Relaxed structures from a DFT study of these cases:
- (2,4-dimethylpentadienyl)(ethylcyclopentadienyl)ruthenium adsorbed on a full inhibitor layer of pyridine (bound by pyridine → C5H4N* + ½ H2; 4.5 per nm²) on bare TiN(100)
- the reaction [C5H4N]* + Ru(EtCp)(dmpd) → dmpd* + [C5H4N]Ru(EtCp)* (Ru(EtCp)(dmpd) = (2,4-dimethylpentadienyl)(ethylcyclopentadienyl)ruthenium) at a full inhibitor layer of pyridine (bound by pyridine → C5H4N* + ½ H2; 4.5 per nm²) on bare TiN(100)
- the reaction Ru(EtCp)(dmpd) → Ru(dmpd)* + EtCp* (Ru(EtCp)(dmpd) = (2,4-dimethylpentadienyl)(ethylcyclopentadienyl)ruthenium) at a full inhibitor layer of pyridine (bound by pyridine → C5H4N* + ½ H2; 4.5 per nm²) on bare TiN(100)
- the reaction Ru(EtCp)(dmpd) → Ru(EtCp)* + dmpd* (Ru(EtCp)(dmpd) = (2,4-dimethylpentadienyl)(ethylcyclopentadienyl)ruthenium) at a full inhibitor layer of pyridine (bound by pyridine → C5H4N* + ½ H2; 4.5 per nm²) on bare TiN(100)
- (2,4-dimethylpentadienyl)(ethylcyclopentadienyl)ruthenium adsorbed on a full inhibitor layer of pyridine (bound by pyridine → C5H4N* + ½ H2; 4.5 per nm²), less one molecule per cell, on bare TiN(100)
- the reaction Ru(EtCp)(dmpd) → Ru(dmpd)* + EtCp* (Ru(EtCp)(dmpd) = (2,4-dimethylpentadienyl)(ethylcyclopentadienyl)ruthenium) at a full inhibitor layer of pyridine (bound by pyridine → C5H4N* + ½ H2; 4.5 per nm²), less one molecule per cell, on bare TiN(100)
- the reaction [C5H4N]* + Ru(EtCp)(dmpd) → dmpd* + [C5H4N]Ru(EtCp)* (Ru(EtCp)(dmpd) = (2,4-dimethylpentadienyl)(ethylcyclopentadienyl)ruthenium) at a full inhibitor layer of pyridine (bound by pyridine → C5H4N* + ½ H2; 4.5 per nm²), less one molecule per cell, on bare TiN(100)
- the reaction Ru(EtCp)(dmpd) → Ru(EtCp)* + dmpd* (Ru(EtCp)(dmpd) = (2,4-dimethylpentadienyl)(ethylcyclopentadienyl)ruthenium) at a full inhibitor layer of pyridine (bound by pyridine → C5H4N* + ½ H2; 4.5 per nm²), less one molecule per cell, on bare TiN(100)

They can include metastable forms and reference structures, such as a clean host or a free molecule. Learned potentials proposed many of the starting structures, and made any amorphous part.

A slab (C54H52N88RuTi80), relaxed in r2SCAN+rVV10 with the first 80 atoms held:
275
Lattice="13.3585 0 0 0 13.3585 0 0 0 32.5" pbc="T T F"
N 0 0 6
N 6.679 0 6
Ti 4.676 0.668 6
Ti 11.355 0.668 6
N 2.672 1.336 6
N 9.351 1.336 6
Ti 0.668 2.004 6
Ti 7.347 2.004 6
N 5.343 2.672 6
N 12.023 2.672 6
Ti 3.34 3.34 6
Ti 10.019 3.34 6
N 1.336 4.008 6
N 8.015 4.008 6
Ti 6.011 4.676 6
Ti 12.691 4.676 6
N 4.008 5.343 6
N 10.687 5.343 6
Ti 2.004 6.011 6
Ti 8.683 6.011 6
N 0 6.679 6
N 6.679 6.679 6
Ti 4.676 7.347 6
Ti 11.355 7.347 6
N 2.672 8.015 6
N 9.351 8.015 6
Ti 0.668 8.683 6
Ti 7.347 8.683 6
N 5.343 9.351 6
N 12.023 9.351 6
Ti 3.34 10.019 6
Ti 10.019 10.019 6
N 1.336 10.687 6
N 8.015 10.687 6
Ti 6.011 11.355 6
Ti 12.691 11.355 6
N 4.008 12.023 6
N 10.687 12.023 6
Ti 2.004 12.691 6
Ti 8.683 12.691 6
Ti 0 0 8.112
Ti 6.679 0 8.112
N 4.676 0.668 8.112
N 11.355 0.668 8.112
Ti 2.672 1.336 8.112
Ti 9.351 1.336 8.112
N 0.668 2.004 8.112
N 7.347 2.004 8.112
Ti 5.343 2.672 8.112
Ti 12.023 2.672 8.112
N 3.34 3.34 8.112
N 10.019 3.34 8.112
Ti 1.336 4.008 8.112
Ti 8.015 4.008 8.112
N 6.011 4.676 8.112
N 12.691 4.676 8.112
Ti 4.008 5.343 8.112
Ti 10.687 5.343 8.112
N 2.004 6.011 8.112
N 8.683 6.011 8.112
Ti 0 6.679 8.112
Ti 6.679 6.679 8.112
N 4.676 7.347 8.112
N 11.355 7.347 8.112
Ti 2.672 8.015 8.112
Ti 9.351 8.015 8.112
N 0.668 8.683 8.112
N 7.347 8.683 8.112
Ti 5.343 9.351 8.112
Ti 12.023 9.351 8.112
N 3.34 10.019 8.112
N 10.019 10.019 8.112
Ti 1.336 10.687 8.112
Ti 8.015 10.687 8.112
N 6.011 11.355 8.112
N 12.691 11.355 8.112
Ti 4.008 12.023 8.112
Ti 10.687 12.023 8.112
N 2.004 12.691 8.112
N 8.683 12.691 8.112
Ti 4.677 0.655 10.238
Ti 11.371 0.674 10.222
N 9.349 1.337 10.249
Ti 7.328 2.002 10.227
N 5.336 2.666 10.245
N 12.028 2.68 10.244
Ti 10.022 3.352 10.23
N 8.023 4.014 10.241
Ti 6.031 4.667 10.222
Ti 12.712 4.669 10.225
N 4.002 5.329 10.249
N 10.689 5.358 10.249
Ti 1.977 6.007 10.224
Ti 8.659 6.038 10.223
N 6.673 6.677 10.242
N 13.355 6.683 10.239
Ti 4.682 7.34 10.231
Ti 11.366 7.374 10.244
N 2.676 8.007 10.249
N 9.357 8.028 10.249
Ti 0.675 8.68 10.229
Ti 7.36 8.684 10.241
Ti 3.318 10.02 10.233
Ti 10.01 10.038 10.242
N 1.332 10.686 10.24
Ti 12.688 11.348 10.235
N 10.683 12.033 10.243
Ti 1.995 12.697 10.249
Ti 8.671 12.671 10.238
N 6.681 0.001 10.259
N 2.671 1.321 10.264
Ti 0.666 1.993 10.251
Ti 3.328 3.301 10.251
N 1.339 3.994 10.254
N 5.341 9.354 10.258
N 12.02 9.357 10.258
N 8.012 10.684 10.266
Ti 6.026 11.372 10.252
N 4.007 12.016 10.25
N 13.356 13.356 10.259
N 4.687 0.664 12.233
Ti 9.357 1.357 12.235
Ti 4 5.325 12.231
Ti 10.693 5.363 12.232
N 0.673 8.677 12.218
Ti 5.332 9.341 12.247
N 12.678 11.373 12.232
N 11.339 0.73 12.26
N 0.683 1.957 12.315
N 7.389 2.043 12.265
Ti 8.031 4.031 12.345
N 5.982 4.643 12.278
N 12.683 4.725 12.268
N 2.022 5.959 12.268
N 8.716 6.041 12.275
N 7.304 8.652 12.28
N 10.048 10.042 12.324
N 1.966 12.654 12.31
Ti 6.696 0.025 12.444
Ti 5.337 2.668 12.357
Ti 12.01 2.704 12.408
N 3.336 3.326 12.444
N 10.024 3.36 12.415
Ti 1.34 3.978 12.374
Ti 0.003 6.698 12.41
Ti 6.655 6.657 12.407
N 4.668 7.327 12.409
N 11.359 7.354 12.429
Ti 2.681 7.988 12.36
Ti 9.349 8.025 12.359
Ti 12.027 9.378 12.387
N 3.34 10.007 12.414
Ti 1.353 10.668 12.413
N 6.013 11.347 12.431
Ti 4.015 12.002 12.358
Ti 10.66 12.041 12.403
N 8.678 12.706 12.415
Ti 13.323 13.345 12.397
Ti 2.677 1.293 12.458
Ti 7.999 10.671 12.452
N 5.742 2.097 14.415
C 12.708 3.171 14.445
N 0.631 3.671 14.443
N 7.775 4.745 14.417
C 0.791 7.048 14.437
N 2.076 7.529 14.41
N 8.956 8.601 14.427
N 12.714 9.794 14.418
C 0.622 10.305 14.437
N 3.778 12.625 14.401
C 11.258 12.579 14.423
C 3.128 0.469 14.495
C 6.475 0.937 14.471
C 6.998 5.88 14.455
C 8.288 9.803 14.494
N 12.528 13.089 14.475
H 4.809 11.074 15.282
H 8.911 3.336 15.401
H 4.868 3.704 15.368
H 9.778 6.959 15.369
H 3.818 8.005 15.409
H 11.003 9.302 15.438
C 5.47 2.81 15.511
C 8.291 4.219 15.53
H 2.27 4.35 15.495
C 2.802 7.636 15.528
C 9.275 7.91 15.525
C 12.018 9.646 15.547
C 4.269 11.998 15.476
C 13.05 0.116 15.641
H 0.707 0.487 15.611
C 1.262 3.952 15.584
H 9.499 12.161 15.553
C 10.504 12.557 15.598
C 7.024 0.601 15.714
H 11.053 2.658 15.703
C 12.065 3.048 15.678
C 6.635 6.362 15.716
H 12.552 6.457 15.737
C 0.223 6.798 15.687
C 1.193 10.577 15.682
H 2.199 10.97 15.721
C 2.946 0.98 15.783
H 5.994 7.236 15.781
C 7.917 10.242 15.77
H 7.663 13.089 15.783
H 2.44 1.93 15.902
H 7.332 11.152 15.861
C 12.348 0.067 16.835
C 5.943 2.46 16.763
C 0.675 3.776 16.828
C 8.023 4.731 16.789
C 2.295 7.311 16.774
C 9.005 8.372 16.802
C 12.538 9.932 16.794
C 4.113 12.487 16.76
C 11.034 12.984 16.809
C 3.414 0.32 16.91
C 6.771 1.35 16.855
C 12.716 3.342 16.872
C 7.135 5.794 16.883
C 0.962 6.927 16.854
C 8.301 9.562 16.921
C 0.486 10.394 16.861
H 5.611 9.629 17.243
H 5.699 3.07 17.623
H 4.536 11.965 17.61
H 12.829 0.396 17.748
H 1.233 4.012 17.725
H 8.457 4.266 17.665
H 2.922 7.387 17.652
H 9.315 7.793 17.663
H 11.92 9.809 17.675
H 10.437 12.954 17.716
H 7.21 1.067 17.807
H 12.21 3.213 17.823
H 0.512 6.706 17.817
H 0.934 10.64 17.819
H 3.265 0.746 17.898
H 6.852 6.196 17.851
H 8.034 9.949 17.899
H 3.097 10.034 18.071
C 5.19 9.285 18.175
C 3.863 9.512 18.622
H 7.36 11.871 18.696
H 6.91 8.221 19.138
C 5.882 8.55 19.186
H 6.169 13.019 19.419
C 6.65 12.055 19.5
C 3.727 8.91 19.915
Ru 5.231 10.494 20.034
H 8.742 10.471 20.035
H 4.495 13.163 20.09
C 4.979 8.311 20.272
H 5.582 5.618 20.363
H 2.826 8.889 20.512
H 3.007 12.202 20.462
C 4.091 12.263 20.533
C 6.999 11.493 20.765
H 3.917 5.838 20.899
C 8.338 10.84 20.978
C 4.961 5.981 21.185
H 9.053 11.57 21.371
C 5.248 7.458 21.469
H 8.281 10.008 21.683
C 4.648 11.694 21.72
H 6.291 7.578 21.775
C 6.046 11.419 21.827
H 5.162 5.364 22.062
H 4.632 7.8 22.305
H 2.778 10.934 22.448
H 6.364 10.89 22.722
C 3.755 11.223 22.836
H 4.182 10.376 23.375
H 3.591 12.034 23.554

A slab (C54H52N88RuTi80), relaxed in r2SCAN+rVV10 with the first 80 atoms held:
275
Lattice="13.3585 0 0 0 13.3585 0 0 0 32.5" pbc="T T F"
N 0 0 6
N 6.679 0 6
Ti 4.676 0.668 6
Ti 11.355 0.668 6
N 2.672 1.336 6
N 9.351 1.336 6
Ti 0.668 2.004 6
Ti 7.347 2.004 6
N 5.343 2.672 6
N 12.023 2.672 6
Ti 3.34 3.34 6
Ti 10.019 3.34 6
N 1.336 4.008 6
N 8.015 4.008 6
Ti 6.011 4.676 6
Ti 12.691 4.676 6
N 4.008 5.343 6
N 10.687 5.343 6
Ti 2.004 6.011 6
Ti 8.683 6.011 6
N 0 6.679 6
N 6.679 6.679 6
Ti 4.676 7.347 6
Ti 11.355 7.347 6
N 2.672 8.015 6
N 9.351 8.015 6
Ti 0.668 8.683 6
Ti 7.347 8.683 6
N 5.343 9.351 6
N 12.023 9.351 6
Ti 3.34 10.019 6
Ti 10.019 10.019 6
N 1.336 10.687 6
N 8.015 10.687 6
Ti 6.011 11.355 6
Ti 12.691 11.355 6
N 4.008 12.023 6
N 10.687 12.023 6
Ti 2.004 12.691 6
Ti 8.683 12.691 6
Ti 0 0 8.112
Ti 6.679 0 8.112
N 4.676 0.668 8.112
N 11.355 0.668 8.112
Ti 2.672 1.336 8.112
Ti 9.351 1.336 8.112
N 0.668 2.004 8.112
N 7.347 2.004 8.112
Ti 5.343 2.672 8.112
Ti 12.023 2.672 8.112
N 3.34 3.34 8.112
N 10.019 3.34 8.112
Ti 1.336 4.008 8.112
Ti 8.015 4.008 8.112
N 6.011 4.676 8.112
N 12.691 4.676 8.112
Ti 4.008 5.343 8.112
Ti 10.687 5.343 8.112
N 2.004 6.011 8.112
N 8.683 6.011 8.112
Ti 0 6.679 8.112
Ti 6.679 6.679 8.112
N 4.676 7.347 8.112
N 11.355 7.347 8.112
Ti 2.672 8.015 8.112
Ti 9.351 8.015 8.112
N 0.668 8.683 8.112
N 7.347 8.683 8.112
Ti 5.343 9.351 8.112
Ti 12.023 9.351 8.112
N 3.34 10.019 8.112
N 10.019 10.019 8.112
Ti 1.336 10.687 8.112
Ti 8.015 10.687 8.112
N 6.011 11.355 8.112
N 12.691 11.355 8.112
Ti 4.008 12.023 8.112
Ti 10.687 12.023 8.112
N 2.004 12.691 8.112
N 8.683 12.691 8.112
Ti 4.677 0.654 10.238
Ti 11.372 0.674 10.221
N 9.35 1.336 10.247
Ti 0.663 1.994 10.249
Ti 7.328 2 10.224
N 5.336 2.666 10.244
N 12.028 2.681 10.244
Ti 10.025 3.351 10.229
N 8.023 4.013 10.233
Ti 6.03 4.668 10.221
Ti 12.713 4.671 10.226
N 4.003 5.329 10.248
N 10.689 5.358 10.248
Ti 1.977 6.008 10.224
Ti 8.659 6.04 10.224
N 6.673 6.676 10.247
N 13.355 6.684 10.24
Ti 4.684 7.34 10.234
Ti 11.366 7.374 10.246
N 2.677 8.008 10.249
Ti 0.675 8.68 10.23
Ti 7.359 8.682 10.244
Ti 3.319 10.02 10.235
Ti 10.009 10.037 10.242
N 1.333 10.686 10.24
Ti 12.688 11.348 10.234
N 10.683 12.033 10.241
Ti 8.67 12.67 10.237
N 6.681 0 10.259
N 2.67 1.322 10.259
Ti 3.328 3.303 10.25
N 1.339 3.995 10.253
N 9.357 8.028 10.252
N 5.341 9.354 10.259
N 12.02 9.357 10.259
N 8.01 10.683 10.266
Ti 6.025 11.372 10.255
N 4.007 12.016 10.254
Ti 1.995 12.696 10.25
N 13.356 13.356 10.26
N 4.687 0.664 12.233
Ti 9.358 1.355 12.232
Ti 4.001 5.325 12.231
Ti 10.694 5.363 12.232
N 0.673 8.677 12.221
Ti 5.333 9.339 12.25
N 12.678 11.373 12.231
N 11.34 0.73 12.26
N 0.681 1.96 12.315
N 7.389 2.039 12.264
Ti 8.033 4.022 12.329
N 5.984 4.642 12.278
N 12.683 4.726 12.269
N 2.022 5.961 12.27
N 8.717 6.04 12.276
N 7.304 8.648 12.282
N 10.047 10.043 12.324
N 1.964 12.655 12.31
Ti 6.697 0.026 12.446
Ti 2.671 1.303 12.443
Ti 5.338 2.666 12.356
Ti 12.013 2.702 12.41
N 3.335 3.328 12.441
N 10.025 3.358 12.409
Ti 1.338 3.984 12.372
Ti 6.659 6.646 12.423
Ti 0.007 6.701 12.417
N 4.671 7.325 12.413
N 11.359 7.355 12.432
Ti 2.684 7.988 12.359
Ti 9.348 8.027 12.366
Ti 12.025 9.378 12.387
N 3.34 10.008 12.416
Ti 1.351 10.667 12.414
N 6.012 11.348 12.434
Ti 4.013 12.007 12.363
Ti 10.658 12.039 12.398
N 8.678 12.705 12.413
Ti 13.323 13.343 12.398
Ti 7.998 10.675 12.45
N 5.745 2.098 14.416
N 0.631 3.691 14.442
N 7.81 4.69 14.386
C 0.806 7.06 14.446
N 2.09 7.54 14.41
N 8.946 8.617 14.436
N 12.704 9.802 14.418
C 0.617 10.299 14.437
C 11.247 12.575 14.42
N 3.755 12.662 14.405
C 3.103 0.507 14.474
C 6.474 0.935 14.479
C 12.716 3.171 14.45
C 7.032 5.822 14.476
C 8.261 9.809 14.489
N 12.517 13.081 14.478
H 8.983 3.25 15.274
H 4.777 11.134 15.326
H 4.87 3.71 15.359
H 9.778 6.994 15.405
H 3.83 8.05 15.396
H 10.986 9.333 15.438
C 5.468 2.815 15.509
C 8.367 4.125 15.458
H 2.256 4.419 15.484
C 2.814 7.683 15.525
C 9.25 7.935 15.546
C 12.006 9.661 15.547
C 4.23 12.059 15.499
H 9.481 12.152 15.537
C 13.034 0.099 15.65
H 0.693 0.464 15.628
C 1.257 4.001 15.579
C 10.485 12.549 15.589
C 7.006 0.596 15.73
C 2.903 1.044 15.748
H 11.079 2.628 15.719
C 12.082 3.04 15.687
C 0.242 6.834 15.703
C 1.198 10.549 15.682
H 2.215 10.913 15.724
H 2.394 1.995 15.84
C 6.708 6.254 15.766
H 12.572 6.488 15.762
C 7.837 10.237 15.752
H 7.237 11.139 15.823
H 7.638 13.08 15.808
H 6.059 7.117 15.879
C 8.147 4.597 16.74
C 12.324 0.05 16.839
C 5.927 2.465 16.765
C 0.676 3.826 16.826
C 2.305 7.403 16.782
C 8.928 8.39 16.813
C 12.534 9.932 16.794
C 4.054 12.573 16.77
C 11.009 12.972 16.804
C 3.355 0.409 16.894
C 6.744 1.347 16.868
C 12.73 3.357 16.877
C 7.257 5.65 16.894
C 0.976 7.006 16.867
C 8.188 9.56 16.916
C 0.493 10.362 16.861
H 5.034 10.055 17.17
H 5.679 3.077 17.622
H 8.615 4.111 17.587
H 4.472 12.068 17.63
H 1.23 4.088 17.719
H 2.922 7.532 17.66
H 9.219 7.817 17.685
H 11.916 9.811 17.676
H 10.407 12.94 17.708
H 12.802 0.373 17.756
H 7.168 1.062 17.827
H 12.229 3.223 17.83
H 0.523 6.818 17.836
H 0.958 10.568 17.82
H 3.195 0.857 17.87
H 7.019 6.005 17.891
H 7.862 9.922 17.887
H 6.231 7.841 18.001
C 4.769 9.509 18.061
C 5.412 8.327 18.504
H 4.647 5.374 18.698
H 6.537 12.253 18.657
H 3.086 10.694 18.936
C 3.753 9.848 19.002
C 6.839 11.686 19.534
H 7.911 11.552 19.601
C 4.345 5.451 19.746
C 4.796 7.907 19.733
H 4.636 13.184 19.712
H 3.263 5.601 19.764
C 3.768 8.859 20.03
Ru 5.739 9.879 20.015
H 4.568 4.502 20.238
H 6.143 6.424 20.444
C 5.065 6.616 20.433
H 8.477 10.014 20.404
C 6.044 11.902 20.7
C 4.987 12.973 20.723
H 7.976 8.324 20.807
C 7.693 9.375 20.786
H 3.102 8.816 20.88
H 5.407 0.546 21.118
H 4.132 12.697 21.341
H 4.747 6.686 21.477
C 6.138 11.024 21.822
C 6.843 9.782 21.861
H 5.432 11.199 22.63
H 6.642 7.806 22.669
C 6.543 8.841 22.996
H 5.538 8.987 23.397
H 7.259 8.994 23.809

A slab (C49H48N87RuTi80), relaxed in r2SCAN+rVV10 with the first 80 atoms held:
265
Lattice="13.3585 0 0 0 13.3585 0 0 0 30" pbc="T T F"
N 0 0 6
N 6.679 0 6
Ti 4.676 0.668 6
Ti 11.355 0.668 6
N 2.672 1.336 6
N 9.351 1.336 6
Ti 0.668 2.004 6
Ti 7.347 2.004 6
N 5.343 2.672 6
N 12.023 2.672 6
Ti 3.34 3.34 6
Ti 10.019 3.34 6
N 1.336 4.008 6
N 8.015 4.008 6
Ti 6.011 4.676 6
Ti 12.691 4.676 6
N 4.008 5.343 6
N 10.687 5.343 6
Ti 2.004 6.011 6
Ti 8.683 6.011 6
N 0 6.679 6
N 6.679 6.679 6
Ti 4.676 7.347 6
Ti 11.355 7.347 6
N 2.672 8.015 6
N 9.351 8.015 6
Ti 0.668 8.683 6
Ti 7.347 8.683 6
N 5.343 9.351 6
N 12.023 9.351 6
Ti 3.34 10.019 6
Ti 10.019 10.019 6
N 1.336 10.687 6
N 8.015 10.687 6
Ti 6.011 11.355 6
Ti 12.691 11.355 6
N 4.008 12.023 6
N 10.687 12.023 6
Ti 2.004 12.691 6
Ti 8.683 12.691 6
Ti 0 0 8.112
Ti 6.679 0 8.112
N 4.676 0.668 8.112
N 11.355 0.668 8.112
Ti 2.672 1.336 8.112
Ti 9.351 1.336 8.112
N 0.668 2.004 8.112
N 7.347 2.004 8.112
Ti 5.343 2.672 8.112
Ti 12.023 2.672 8.112
N 3.34 3.34 8.112
N 10.019 3.34 8.112
Ti 1.336 4.008 8.112
Ti 8.015 4.008 8.112
N 6.011 4.676 8.112
N 12.691 4.676 8.112
Ti 4.008 5.343 8.112
Ti 10.687 5.343 8.112
N 2.004 6.011 8.112
N 8.683 6.011 8.112
Ti 0 6.679 8.112
Ti 6.679 6.679 8.112
N 4.676 7.347 8.112
N 11.355 7.347 8.112
Ti 2.672 8.015 8.112
Ti 9.351 8.015 8.112
N 0.668 8.683 8.112
N 7.347 8.683 8.112
Ti 5.343 9.351 8.112
Ti 12.023 9.351 8.112
N 3.34 10.019 8.112
N 10.019 10.019 8.112
Ti 1.336 10.687 8.112
Ti 8.015 10.687 8.112
N 6.011 11.355 8.112
N 12.691 11.355 8.112
Ti 4.008 12.023 8.112
Ti 10.687 12.023 8.112
N 2.004 12.691 8.112
N 8.683 12.691 8.112
Ti 4.682 0.659 10.239
Ti 11.371 0.672 10.229
Ti 7.33 2.004 10.229
Ti 10.025 3.349 10.235
N 8.023 4.013 10.244
Ti 6.029 4.667 10.229
Ti 12.717 4.672 10.228
N 10.688 5.348 10.249
Ti 1.98 6.011 10.238
Ti 8.658 6.035 10.223
N 6.67 6.675 10.243
N 13.354 6.677 10.243
Ti 4.673 7.338 10.236
Ti 11.355 7.346 10.235
N 2.677 8.007 10.247
Ti 0.681 8.647 10.206
Ti 7.353 8.679 10.24
N 12.015 9.354 10.238
Ti 3.345 10.014 10.231
Ti 9.986 10.042 10.223
N 1.334 10.689 10.233
Ti 6.025 11.374 10.247
Ti 12.667 11.375 10.215
N 10.681 12.032 10.245
Ti 2.007 12.727 10.232
Ti 8.682 12.672 10.24
N 6.685 0.001 10.253
N 13.356 0 10.253
N 2.674 1.332 10.258
N 9.352 1.336 10.253
Ti 0.658 1.993 10.255
N 5.338 2.668 10.255
N 12.027 2.678 10.251
Ti 3.329 3.304 10.257
N 1.34 3.996 10.261
N 4.001 5.329 10.258
N 9.353 8.025 10.25
N 5.345 9.352 10.257
N 8.005 10.684 10.259
N 4.009 12.018 10.252
N 4.691 0.661 12.237
Ti 9.359 1.348 12.241
Ti 3.996 5.33 12.246
Ti 10.695 5.36 12.236
N 0.648 8.723 12.24
Ti 5.328 9.343 12.249
Ti 12.017 9.349 12.215
Ti 1.345 10.682 12.204
N 11.342 0.704 12.3
N 0.686 1.961 12.317
N 7.394 2.042 12.261
N 5.983 4.643 12.288
N 12.678 4.719 12.279
N 2.014 5.982 12.325
N 8.719 6.043 12.269
N 7.306 8.648 12.286
N 10.045 10.041 12.295
N 12.707 11.315 12.263
N 1.963 12.66 12.295
Ti 6.695 0.005 12.425
Ti 2.68 1.31 12.445
Ti 5.35 2.663 12.376
Ti 12.017 2.684 12.421
N 3.338 3.33 12.446
N 10.024 3.354 12.416
Ti 1.327 3.988 12.385
Ti 8.035 4.031 12.352
Ti 0.014 6.693 12.413
Ti 6.657 6.663 12.408
N 4.668 7.332 12.415
N 11.354 7.357 12.409
Ti 2.669 8.002 12.357
Ti 9.351 8.034 12.363
N 3.329 10.016 12.4
Ti 7.995 10.675 12.438
N 6.009 11.347 12.428
Ti 4.004 12.009 12.362
Ti 10.674 12.02 12.415
N 8.684 12.699 12.416
Ti 13.328 13.339 12.381
C 6.526 0.873 14.442
N 5.814 2.046 14.44
N 0.597 3.719 14.448
N 7.81 4.772 14.418
C 7.034 5.907 14.445
N 1.909 7.877 14.433
N 9.033 8.708 14.448
N 3.687 12.642 14.421
C 3.131 0.534 14.481
C 12.74 3.085 14.464
C 0.66 7.307 14.452
C 8.247 9.835 14.475
C 11.43 12.287 14.457
N 12.656 12.897 14.456
H 8.975 3.396 15.418
H 3.353 9.021 15.36
H 4.499 11.003 15.373
H 0.926 0.218 15.509
H 5.06 3.664 15.479
C 8.349 4.276 15.535
H 2.136 4.633 15.469
H 10.038 7.22 15.46
C 2.352 8.613 15.463
C 4.04 11.976 15.527
C 7.131 0.481 15.641
C 5.627 2.74 15.567
C 1.184 4.118 15.581
C 13.24 7.5 15.602
C 9.426 8.11 15.576
H 7.769 12.964 15.642
C 13.333 13.073 15.594
H 11.215 2.289 15.747
C 12.159 2.826 15.71
C 6.696 6.428 15.694
H 12.262 7.034 15.651
H 6.047 7.299 15.746
C 7.744 10.231 15.721
H 9.945 11.373 15.7
C 10.913 11.857 15.683
C 2.982 1.102 15.753
H 2.563 2.098 15.833
H 7.049 11.063 15.762
C 0.307 8.317 16.641
C 1.575 8.889 16.575
C 6.939 1.198 16.816
C 6.148 2.337 16.785
C 0.633 3.892 16.831
C 8.105 4.826 16.784
C 9.049 8.558 16.832
C 3.87 12.496 16.797
C 12.864 12.64 16.823
C 3.336 0.418 16.907
C 12.775 3.22 16.891
C 7.221 5.894 16.865
C 8.15 9.615 16.9
C 11.624 12.017 16.867
H 2.887 6.345 16.978
H 1.948 9.549 17.348
H 13.012 8.526 17.482
H 3.779 3.891 17.628
H 7.406 0.877 17.742
H 5.978 2.939 17.667
H 1.145 4.237 17.722
H 8.563 4.392 17.664
H 9.405 8.047 17.718
H 4.173 11.924 17.665
H 0.106 12.801 17.71
C 3.543 6.104 17.802
H 6.959 6.321 17.825
H 11.214 11.66 17.806
H 3.206 0.88 17.881
H 12.315 3.007 17.852
H 7.779 9.962 17.86
C 4.003 4.808 18.155
H 0.388 6.678 18.76
C 4.056 7.034 18.752
H 3.877 8.1 18.751
C 4.807 4.936 19.336
C 0.664 6.031 19.586
H 7.036 8.02 19.6
H 0.033 5.157 19.673
C 4.84 6.319 19.715
H 5.317 4.132 19.849
Ru 2.772 5.554 19.819
H 1.207 8.631 19.831
H 7.614 6.429 20.096
H 0.828 3.644 20.311
C 7.05 7.304 20.425
H 2.431 2.825 20.493
C 1.868 3.751 20.588
C 1.189 6.689 20.736
C 5.628 6.917 20.838
C 1.178 8.191 20.83
H 5.102 7.799 21.213
H 7.589 7.757 21.259
H 0.257 8.535 21.311
H 2.025 8.575 21.402
C 2.277 4.588 21.673
H 5.671 6.203 21.666
C 1.869 5.955 21.756
H 3.942 3.353 22.229
H 2.325 6.542 22.549
C 3.284 4.098 22.678
H 3.896 4.908 23.077
H 2.773 3.615 23.517
